Relaxed surfaces of Sm2Mn2Co15 (R-3m)

Miller indices refer to the conventional cell with roughly a = 8.4 Å, c = 12.2 Å. A slab's termination, or an adsorbate's site, needn't be the most stable one. Unless it was free, the lattice is the bulk crystal's, which may come from another functional.

A (10-11) slab (30 Co, 4 Mn and 4 Sm atoms, net moment 64.9 μB), relaxed in r2SCAN with the first 13 atoms held:
38
Lattice="6.3257 0 0 -0.7653 6.2793 0 0 0 27.0063" pbc="T T F"
Mn 4.74 1.404 11.503
Co 0.831 4.865 11.807
Co 0.809 0.87 12.619
Co 4.795 5.371 12.619
Co -0.332 3.11 13.034
Sm 2.814 3.11 13.034
Co 2.433 6.232 13.034
Co 5.178 1.016 13.973
Co 0.831 2.08 14.911
Sm 0.451 5.202 14.911
Co 3.597 5.202 14.911
Co 3.221 1.163 15.326
Co 4.795 2.942 15.326
Co 5.948 0.334 7.855
Sm 1.214 4.527 8.519
Co 1.485 1.469 8.779
Co 4.282 4.628 8.779
Co 3.938 0.55 9.101
Co 5.491 2.303 9.101
Co 3.21 2.759 9.843
Mn -0.692 6.214 10.213
Co 0.83 2.523 10.84
Co 3.156 5.151 10.84
Co 2.4 0.687 10.873
Co 5.169 3.814 10.873
Co 2.445 3.437 16.138
Mn 5.615 0.63 16.44
Co 1.637 1.354 17.103
Co 0.111 3.164 17.082
Co 4.415 4.491 17.103
Co 2.433 5.787 17.082
Mn 3.969 2.087 17.753
Co 0.08 5.53 18.108
Co 0.005 1.554 18.795
Co 4.019 6.086 18.795
Co 2.492 0.598 19.105
Co 5.268 3.733 19.105
Sm 2.056 3.781 19.36

A (10-11) slab (60 Co, 8 Mn and 8 Sm atoms, net moment 129.7 μB), relaxed in r2SCAN:
76
Lattice="6.3257 0 0 1.5305 12.5585 0 0 0 27.9452" pbc="T T F"
Co 1.13 6.569 7.856
Sm 5.083 4.558 8.535
Sm 5.928 10.782 8.56
Co 4.806 1.439 8.827
Co 1.991 4.598 8.802
Co 5.607 7.769 8.754
Co 2.814 10.875 8.844
Co 2.321 0.482 9.138
Co 0.775 2.249 9.143
Co 3.139 6.803 9.119
Co 1.59 8.546 9.117
Co 3.124 2.789 9.827
Co 3.9 8.986 9.864
Mn 6.996 6.235 10.218
Mn 7.819 12.499 10.171
Co 3.947 0.686 10.825
Co 5.492 2.539 10.839
Co 6.254 8.813 10.85
Co 1.146 3.824 10.856
Co 3.164 5.146 10.857
Co 4.679 6.965 10.889
Co 1.94 10.087 10.858
Co 3.977 11.413 10.85
Mn 1.594 1.409 11.488
Mn 2.337 7.664 11.544
Co 5.494 4.882 11.811
Co 6.294 11.158 11.796
Co 5.531 0.871 12.592
Co 1.538 5.374 12.615
Co 6.284 7.161 12.617
Co 2.308 11.66 12.595
Sm 3.512 3.107 13.031
Co 6.659 3.121 13.027
Sm 4.275 9.387 13.046
Co 7.427 9.39 13.044
Co 4.667 12.512 13.024
Co 3.888 6.232 13.069
Co 1.159 1.021 13.95
Co 1.902 7.291 13.995
Co 5.498 2.08 14.876
Co 2.727 5.191 14.918
Sm 5.875 5.205 14.914
Co 6.25 8.359 14.921
Co 3.49 11.481 14.901
Sm 6.642 11.483 14.899
Co 3.103 1.152 15.328
Co 1.523 2.939 15.33
Co 3.856 7.441 15.353
Co 2.283 9.211 15.351
Co 3.892 3.43 16.134
Co 4.623 9.713 16.149
Mn 0.724 0.648 16.401
Mn 1.467 6.903 16.457
Co 4.708 1.348 17.057
Co 6.223 3.166 17.088
Co 1.915 4.488 17.09
Co 3.894 5.773 17.106
Co 5.44 7.626 17.12
Co 6.94 9.458 17.095
Co 2.651 10.783 17.087
Co 4.663 12.057 17.096
Mn 2.391 2.077 17.728
Mn 3.098 8.371 17.774
Co 6.263 5.523 18.118
Co 7.017 11.885 18.081
Co 6.247 1.509 18.826
Co 2.286 6.064 18.802
Co 7.065 7.83 18.807
Co 3.001 12.324 18.828
Co 1.07 3.714 19.143
Co 4.581 6.873 19.118
Co 1.777 9.995 19.101
Co 3.78 0.543 19.191
Sm 4.303 3.754 19.41
Sm 4.99 10.089 19.386
Co 1.931 1.743 20.089

A (01-12) slab (45 Co, 6 Mn and 6 Sm atoms, net moment 97.1 μB), relaxed in r2SCAN:
57
Lattice="6.3257 0 0 0 8.3874 0 0 0 29.4807" pbc="T T F"
Co 5.981 6.465 7.858
Sm 3.47 8.377 8.542
Co 3.99 5.408 8.828
Co 0.236 0.084 8.884
Co 3.946 3.031 8.906
Mn 0.123 4.137 8.939
Co 1.596 6.286 9.188
Co 1.563 2.047 9.284
Co 5.529 1.82 10.021
Co 2.385 4.212 10.103
Co 5.562 6.575 10.087
Co 3.206 2.069 10.992
Mn 4.794 4.19 11.002
Co 3.213 6.305 10.98
Co 0.786 3.017 11.38
Co 0.816 5.383 11.416
Co 4.369 8.378 11.375
Sm 1.218 8.371 11.514
Co 5.17 2.085 12.401
Co 5.167 6.273 12.413
Sm 2.824 4.174 13.328
Co 6.006 4.172 13.331
Co 3.231 1.169 13.419
Co 3.227 7.186 13.413
Co 0.829 2.088 13.827
Co 0.823 6.259 13.836
Mn 5.602 8.371 13.754
Co 4.795 2.362 14.74
Co 4.795 5.995 14.74
Co 1.632 8.368 14.74
Co 2.442 6.259 15.645
Co 2.436 2.088 15.653
Mn 3.989 8.371 15.727
Co 0.034 1.169 16.062
Co 3.584 4.172 16.15
Co 0.038 7.186 16.068
Sm 0.441 4.174 16.152
Co 4.421 2.085 17.079
Co 4.423 6.273 17.068
Sm 2.046 8.371 17.966
Co 2.479 3.017 18.101
Co 2.449 5.383 18.065
Co 5.221 8.378 18.106
Co 0.058 2.069 18.488
Mn 4.796 4.19 18.479
Co 0.051 6.305 18.501
Co 0.88 4.212 19.378
Co 4.028 6.575 19.394
Co 4.061 1.82 19.46
Co 1.701 2.047 20.197
Co 1.669 6.286 20.292
Mn 3.142 4.137 20.542
Co 3.029 0.084 20.597
Co 5.644 3.031 20.575
Co 5.601 5.408 20.652
Sm 6.121 8.377 20.939
Co 3.609 6.465 21.622

A (11-23) slab (60 Co, 8 Mn and 8 Sm atoms, net moment 130.6 μB), relaxed in r2SCAN with the first 27 atoms held:
76
Lattice="6.3257 0 0 -0.7653 13.4211 0 0 0 27.5304" pbc="T T F"
Co 1.597 3.263 12.178
Sm 1.216 9.979 12.162
Co 4.362 9.979 12.162
Co 2.398 5.559 12.305
Co 5.178 12.269 12.305
Co 0.433 1.138 12.447
Sm 3.579 1.138 12.447
Co 3.199 7.855 12.432
Co 5.56 3.332 13.132
Co 0.809 7.133 13.132
Mn 4.74 5.898 13.22
Co 3.221 11.77 13.571
Co 0.831 12.774 13.631
Co 5.178 8.338 13.765
Co 3.199 3.902 13.9
Co 0.809 4.906 13.959
Mn 5.615 10.778 14.311
Co 3.221 9.543 14.398
Co 4.795 13.344 14.398
Sm 1.216 2.117 15.083
Co 4.362 2.117 15.083
Co 0.831 8.821 15.099
Co 5.178 4.407 15.226
Co 1.632 11.117 15.226
Co -0.332 6.697 15.368
Sm 2.814 6.697 15.368
Co 2.433 13.413 15.352
Co 4.679 0.803 7.909
Co 2.268 1.7 8.023
Mn 0.076 12.942 8.342
Co -0.007 2.261 8.65
Co 3.962 11.904 8.737
Sm 1.993 4.598 9.125
Co 5.046 4.504 9.336
Co 3.132 0.021 9.401
Co -0.366 6.755 9.435
Sm 3.517 8.898 9.41
Co 1.562 11.128 9.393
Co 3.973 2.391 9.528
Co 0.312 9.065 9.7
Co 5.539 11.121 10.187
Mn 5.553 0.338 10.266
Co 1.592 1.651 10.256
Co 3.98 6.223 10.655
Co 1.587 7.231 10.718
Co 5.937 2.786 10.864
Co 3.207 11.758 10.995
Co 0.774 12.775 11.009
Mn 0.081 5.221 11.383
Co 3.957 3.986 11.472
Co 5.514 7.813 11.468
Co 4.843 8.875 16.055
Co 0.078 12.694 16.061
Mn 3.951 11.443 16.154
Co 3.221 3.911 16.495
Co 0.819 4.931 16.552
Co 5.178 0.469 16.67
Co 2.433 9.454 16.816
Co 0.06 10.457 16.87
Co 3.194 1.626 17.271
Mn 5.562 2.923 17.25
Co 4.792 5.53 17.289
Co 3.707 7.721 17.862
Co 0.828 0.887 18.014
Co 1.63 3.254 18.107
Sm 0.537 7.777 18.143
Co 4.448 9.957 18.109
Co 5.287 12.202 18.186
Co 2.412 5.537 18.264
Sm 2.041 12.073 18.407
Co 4.796 1.016 18.888
Co 0.018 4.821 18.863
Mn 3.918 3.641 19.171
Co 4.387 6.174 19.439
Co 2.505 1.502 19.504
Co 0.103 2.485 19.615

A (0001) slab (45 Co, 6 Mn and 6 Sm atoms, net moment 97.5 μB), relaxed in r2SCAN with the first 19 atoms held:
57
Lattice="8.3874 0 0 -4.1937 7.2637 0 0 0 26.5941" pbc="T T F"
Mn 0 4.842 11.8
Co 2.085 1.204 12.373
Co 6.302 1.204 12.373
Co 4.194 4.856 12.373
Co 4.194 0 12.56
Co -2.097 3.632 12.56
Co 2.097 3.632 12.56
Co 0 2.408 12.748
Co -2.108 6.06 12.748
Co 2.108 6.06 12.748
Mn 4.194 2.421 13.321
Sm 0 0 14.397
Co 3.006 0.364 14.595
Co 5.381 0.364 14.595
Co 1.819 2.421 14.595
Co 6.569 2.421 14.595
Co 3.006 4.478 14.595
Co 5.381 4.478 14.595
Sm 0 4.842 14.794
Mn 0 0 7.611
Co 4.194 0.082 8.441
Co 0 2.401 8.413
Co 2.168 3.591 8.441
Co 6.22 3.591 8.441
Co -2.114 6.063 8.413
Co 2.114 6.063 8.413
Co 2.013 1.162 8.911
Co 6.374 1.162 8.911
Co 4.194 4.939 8.911
Mn 0 4.842 9.162
Sm 4.194 2.421 10.387
Co -1.159 2.806 10.533
Co 1.159 2.806 10.533
Co -2.343 4.857 10.533
Co 2.343 4.857 10.533
Co -1.184 6.864 10.533
Co 1.184 6.864 10.533
Sm 0 0 10.679
Mn 4.194 2.421 15.881
Co 0 2.451 16.388
Co -2.071 6.038 16.388
Co 2.071 6.038 16.388
Co 2.077 1.199 16.62
Co 6.311 1.199 16.62
Co 4.194 4.866 16.62
Co -2.076 3.644 16.869
Co 2.076 3.644 16.869
Co 0 7.239 16.869
Mn 0 0 17.634
Co -1.214 2.106 18.535
Co 1.214 2.106 18.535
Sm 0 4.842 18.543
Co -2.977 5.159 18.535
Co 2.977 5.159 18.535
Co -1.763 7.263 18.535
Co 1.763 7.263 18.535
Sm 4.194 2.421 18.921

A (11-20) slab (45 Co, 6 Mn and 6 Sm atoms, net moment 97.7 μB), relaxed in r2SCAN with the first 19 atoms held:
57
Lattice="6.3257 0 0 1.5305 9.3471 0 0 0 26.8535" pbc="T T F"
Co 1.199 1.406 11.924
Sm 4.344 1.406 11.924
Mn 6.271 3.698 11.924
Co 3.928 4.674 11.924
Mn 1.585 5.649 11.924
Sm 3.512 7.941 11.924
Co 6.658 7.941 11.924
Co 2.34 3.35 13.111
Co 5.516 5.997 13.111
Co 0 0 13.742
Co 2.362 0.918 14.009
Co 0.383 2.337 14.021
Co 4.729 3.755 14.032
Co 3.127 5.592 14.032
Co 1.148 7.01 14.021
Co 5.494 8.429 14.009
Co 0.765 4.674 14.299
Co 4.751 1.323 14.93
Co 3.105 8.024 14.93
Sm 2.812 3.227 7.718
Sm 5.044 6.12 7.718
Co 3.163 0 7.799
Mn 0.791 1.015 7.833
Mn 7.065 8.332 7.833
Co 6.011 3.353 7.922
Co 1.845 5.994 7.922
Co 4.77 1.291 8.86
Co 3.086 8.056 8.86
Co 0.765 4.674 9.544
Co 2.384 0.945 9.828
Co 4.666 3.729 9.782
Co 3.19 5.619 9.782
Co 5.473 8.403 9.828
Co 6.696 2.329 9.877
Co 1.161 7.019 9.877
Co 0 0 10.153
Co 2.341 3.353 10.728
Co 5.515 5.994 10.728
Co 3.163 0 16.11
Mn 0.813 0.969 16.106
Co 5.893 3.227 16.086
Sm 2.728 3.267 16.103
Co 1.963 6.12 16.086
Sm 5.129 6.08 16.103
Mn 7.043 8.378 16.106
Co 4.678 1.439 17.467
Co 3.178 7.908 17.467
Co 0.765 4.674 17.913
Co 2.344 0.855 18.195
Co 0.455 2.376 18.245
Co 4.878 3.846 18.223
Co 2.978 5.501 18.223
Co 7.401 6.971 18.245
Co 5.513 8.492 18.195
Co 0 0 18.295
Co 2.693 3.137 18.848
Co 5.163 6.211 18.848
